Relaxed surfaces of Pt3GaGe5 (Imm2)

Miller indices refer to the conventional cell with roughly a = 4.2 Å, b = 12.7 Å, c = 6.0 Å. A slab's termination, or an adsorbate's site, needn't be the most stable one. Unless it was free, the lattice is the bulk crystal's, which may come from another functional.

A (031) slab (3 Ga, 15 Ge and 9 Pt atoms), relaxed in r2SCAN with the first 9 atoms held:
27
Lattice="4.2256 0 0 2.1128 11.0258 0 0 0 22.9257" pbc="T T F"
Ge 4.226 2.436 10.596
Ge 4.226 9.847 10.571
Ge 2.113 6.108 10.662
Pt 4.226 0.011 11.495
Pt 2.113 3.661 11.46
Pt 4.226 7.378 11.472
Ga 4.226 4.907 12.338
Ge 2.113 8.599 12.335
Ge 2.113 1.235 12.355
Ge 4.223 4.924 7.228
Ge 2.11 8.581 7.237
Ge 2.111 1.212 7.289
Pt 4.223 2.457 8.04
Pt 4.222 9.783 8.033
Pt 2.111 6.137 8.085
Ge 2.111 3.673 8.864
Ge 4.225 7.354 8.881
Ga 6.337 11.023 8.864
Ge 2.113 3.745 14.04
Ge 4.226 0.032 14.137
Ge 4.226 7.326 14.063
Pt 2.116 1.311 14.9
Pt 4.227 4.91 14.917
Pt 2.115 8.557 14.874
Ga 4.228 9.826 15.656
Ge 4.229 2.475 15.758
Ge 2.114 6.141 15.758

A (101) slab (4 Ga, 20 Ge and 12 Pt atoms), relaxed in r2SCAN with the first 18 atoms held:
36
Lattice="7.3455 0 0 -3.6728 6.3514 0 0 0 26.3262" pbc="T T F"
Ga 4.911 0 10.566
Ge 1.248 2.129 10.573
Ge -2.425 4.222 10.573
Pt 2.448 0 11.418
Pt -1.191 2.131 11.441
Pt 2.482 4.22 11.441
Ge 0.007 0 12.283
Ge 3.708 2.062 12.303
Ge 0.035 4.29 12.303
Ga 2.48 0 14.023
Ge -1.183 2.129 14.029
Ge 2.489 4.222 14.029
Pt 0.017 0 14.874
Pt 3.724 2.131 14.898
Pt 0.051 4.22 14.898
Ge 4.921 0 15.74
Ge 1.277 2.062 15.76
Ge -2.396 4.29 15.76
Ge 3.671 2.125 7.158
Ge -0.002 4.226 7.158
Ga 0.011 0 7.255
Pt 4.866 0 8.014
Pt 1.242 2.152 8.039
Pt 4.915 4.199 8.039
Ge 2.449 0 8.806
Ge 6.129 2.08 8.826
Ge 2.456 4.272 8.826
Ga 0.036 0 17.513
Ge 3.734 2.131 17.503
Ge 0.061 4.221 17.503
Pt 4.923 0 18.285
Pt 1.295 2.127 18.298
Pt -2.378 4.224 18.298
Ge 2.473 0 19.092
Ge -1.152 2.087 19.111
Ge 2.521 4.265 19.111

A (051) slab (5 Ga, 25 Ge and 15 Pt atoms), relaxed in r2SCAN with the first 16 atoms held:
45
Lattice="4.2256 0 0 2.1128 16.3086 0 0 0 26.2684" pbc="T T F"
Ga 2.113 10.77 11.343
Pt 2.113 5.807 11.558
Ge 2.113 0.813 11.79
Ge 4.226 7.185 12.138
Pt 4.226 2.226 12.312
Ge 2.113 13.519 12.505
Ge 2.113 3.602 12.897
Pt 4.226 14.9 13.089
Ge 4.226 9.981 13.248
Ga 2.113 16.304 13.683
Pt 2.113 11.341 13.898
Ge 2.113 6.347 14.13
Ge 4.226 12.719 14.478
Pt 4.226 7.76 14.652
Ge 4.226 2.745 14.845
Ge 2.113 9.136 15.237
Ge 4.222 6.148 7.285
Pt 2.109 7.476 7.82
Ge 2.11 2.475 7.92
Ge 4.223 8.97 8.138
Pt 4.224 3.861 8.482
Ge 2.109 15.205 8.689
Ga 2.112 5.23 9.004
Pt 2.111 0.273 9.281
Ge 4.222 11.518 9.326
Ge 4.225 1.651 9.775
Pt 2.111 12.932 9.964
Ge 2.111 8.044 10.198
Ge 4.225 14.327 10.543
Pt 4.225 9.363 10.806
Ge 4.225 4.452 10.944
Pt 2.114 4.11 15.361
Ge 4.227 15.56 15.603
Ga 4.228 5.453 15.951
Pt 4.227 0.627 16.257
Ge 2.114 11.915 16.496
Pt 4.228 13.344 16.936
Ge 2.116 2.015 16.982
Ge 4.226 8.208 17.218
Ge 2.116 14.679 17.531
Pt 2.113 9.6 17.712
Ge 2.115 4.562 17.979
Ga 4.226 11.042 18.196
Pt 4.228 5.979 18.363
Ge 2.116 7.342 19.013

A (010) slab (2 Ga, 10 Ge and 6 Pt atoms), relaxed in r2SCAN:
18
Lattice="4.2256 0 0 0 6.0084 0 0 0 24.8344" pbc="T T F"
Ge 2.113 3.074 7.016
Ge 2.113 5.941 7.082
Pt 0 1.491 7.247
Ge 0 3.005 9.189
Ga 0 5.966 9.211
Pt 2.113 4.473 9.297
Ge 2.113 0.028 11.307
Pt 0 1.539 11.334
Ge 2.113 3.029 11.396
Ge 0 0.025 13.438
Ge 0 3.032 13.527
Pt 2.113 4.543 13.501
Pt 0 1.468 15.538
Ge 2.113 0.001 15.646
Ga 2.113 2.962 15.623
Pt 2.113 4.495 17.587
Ge 0 0.07 17.818
Ge 0 2.937 17.753
